Relaxed structures: P4/mmm TaRu(110) on P63/mmc Mg(0001)

4 cells of TaRu(110) on 7 of Mg(0001), with [1-1-1] along [1-100]; the film is strained by +3.6% and −0.6% in the plane and −2.0% along its normal. The learned potential PET-MAD placed the film on the substrate, for up to three pairs of terminations. DFT then relaxed up to 6 Å on each side of the interface, with the rest of the substrate held and the rest of the film rigid, and the same atoms of each slab alone.

The interface (35 Mg, 24 Ru and 24 Ta atoms), relaxed in r2SCAN+rVV10:
83
Lattice="0 5.4417 0 -10.9962 -2.7208 0 0 0 38.4" pbc="T T F"
Mg -9.425 -1.814 7.515
Mg -7.854 0.907 7.515
Mg -4.713 0.907 7.515
Mg -1.571 0.907 7.515
Mg -6.283 3.628 7.515
Mg -3.142 3.628 7.515
Mg 0 3.628 7.515
Mg -10.995 -0.908 10.131
Mg -7.853 -0.908 10.131
Mg -4.711 -0.908 10.131
Mg -9.424 1.813 10.131
Mg -6.282 1.813 10.131
Mg -3.14 1.813 10.131
Mg -1.57 4.534 10.131
Mg -9.425 -1.814 12.728
Mg -7.854 0.907 12.728
Mg -4.713 0.907 12.728
Mg -1.571 0.907 12.728
Mg -6.284 3.628 12.728
Mg -3.142 3.628 12.728
Mg 0 3.628 12.728
Mg -3.21 1.792 15.202
Mg -1.526 4.416 15.16
Mg -7.867 -0.816 15.309
Mg -9.446 1.844 15.303
Mg -6.307 1.892 15.335
Mg -4.6 -0.87 15.406
Mg -0.151 1.756 15.503
Mg -2.355 0.106 17.666
Mg -9.389 -1.615 17.888
Mg -6.142 -1.48 17.872
Mg -7.868 1.173 17.98
Mg -2.514 2.828 17.964
Mg -10.767 1.179 18.097
Mg -5.026 1.213 18.086
Ta -0.95 0.949 20.073
Ta -3.832 4.481 20.101
Ru -6.316 -0.077 20.273
Ru -3.638 1.755 20.265
Ru -9.538 2.65 20.292
Ru -1.193 3.633 20.299
Ta -9.027 -0.06 20.41
Ta -6.842 2.633 20.388
Ru -10.895 -1.01 22.34
Ta -5.181 0.877 22.325
Ta -10.668 1.741 22.344
Ta -2.421 2.671 22.316
Ru -4.945 3.616 22.328
Ta -7.918 -1.421 22.427
Ru -2.429 -0.04 22.358
Ru -7.913 1.301 22.429
Ta -9.194 0.064 24.423
Ta -6.641 2.543 24.423
Ru -6.337 -0.186 24.514
Ta -1.076 0.89 24.514
Ru -3.766 1.725 24.504
Ru -9.504 2.796 24.518
Ru -1.09 3.606 24.503
Ta -3.776 4.443 24.503
Ta -7.913 -1.414 26.643
Ru -10.678 -0.741 26.626
Ru -2.43 -0.061 26.626
Ta -5.164 0.627 26.643
Ru -7.929 1.299 26.626
Ta -10.662 1.987 26.643
Ta -2.415 2.668 26.643
Ru -5.18 3.34 26.626
Ru -6.551 -0.394 28.713
Ru -3.801 1.647 28.713
Ru -9.3 3.007 28.713
Ru -1.052 3.688 28.713
Ta -9.301 0.271 28.822
Ta -1.054 0.951 28.822
Ta -6.552 2.312 28.822
Ta -3.803 4.352 28.822
Ru -10.718 -0.731 30.754
Ru -2.47 -0.051 30.754
Ru -7.969 1.31 30.754
Ru -5.219 3.35 30.754
Ta -7.751 -1.315 30.925
Ta -5.002 0.725 30.925
Ta -10.5 2.086 30.925
Ta -2.253 2.766 30.925

The strained slab of P4/mmm TaRu(110) alone (24 Ru and 24 Ta atoms), relaxed in r2SCAN+rVV10:
48
Lattice="0 5.4417 0 -10.9962 -2.7208 0 0 0 24" pbc="T T F"
Ta -1.039 0.876 6.584
Ta -3.82 4.486 6.585
Ru -6.387 -0.131 6.843
Ta -9.043 0.081 6.811
Ru -3.658 1.676 6.804
Ta -6.801 2.564 6.808
Ru -9.459 2.774 6.842
Ru -1.202 3.685 6.803
Ta -2.428 2.681 8.745
Ru -10.914 -0.984 8.814
Ru -2.429 -0.039 8.835
Ta -5.152 0.881 8.765
Ta -10.703 1.763 8.759
Ru -4.943 3.627 8.817
Ta -7.922 -1.407 8.865
Ru -7.931 1.314 8.884
Ta -9.224 0.11 10.9
Ta -6.627 2.527 10.906
Ru -6.352 -0.18 10.963
Ta -1.076 0.916 10.967
Ru -3.769 1.723 10.973
Ru -9.507 2.817 10.957
Ru -1.094 3.634 10.968
Ta -3.776 4.443 10.969
Ta -7.915 -1.399 13.102
Ru -10.68 -0.727 13.085
Ru -2.432 -0.046 13.085
Ta -5.166 0.642 13.102
Ru -7.93 1.314 13.085
Ta -10.664 2.002 13.102
Ta -2.417 2.682 13.102
Ru -5.181 3.355 13.085
Ru -6.553 -0.379 15.172
Ru -3.803 1.662 15.172
Ru -9.302 3.022 15.172
Ru -1.054 3.702 15.172
Ta -9.303 0.286 15.282
Ta -1.056 0.966 15.282
Ta -6.554 2.326 15.282
Ta -3.805 4.367 15.282
Ru -10.72 -0.716 17.214
Ru -2.472 -0.036 17.214
Ru -7.971 1.325 17.214
Ru -5.221 3.365 17.214
Ta -7.753 -1.3 17.385
Ta -5.004 0.74 17.385
Ta -10.502 2.101 17.385
Ta -2.255 2.781 17.385
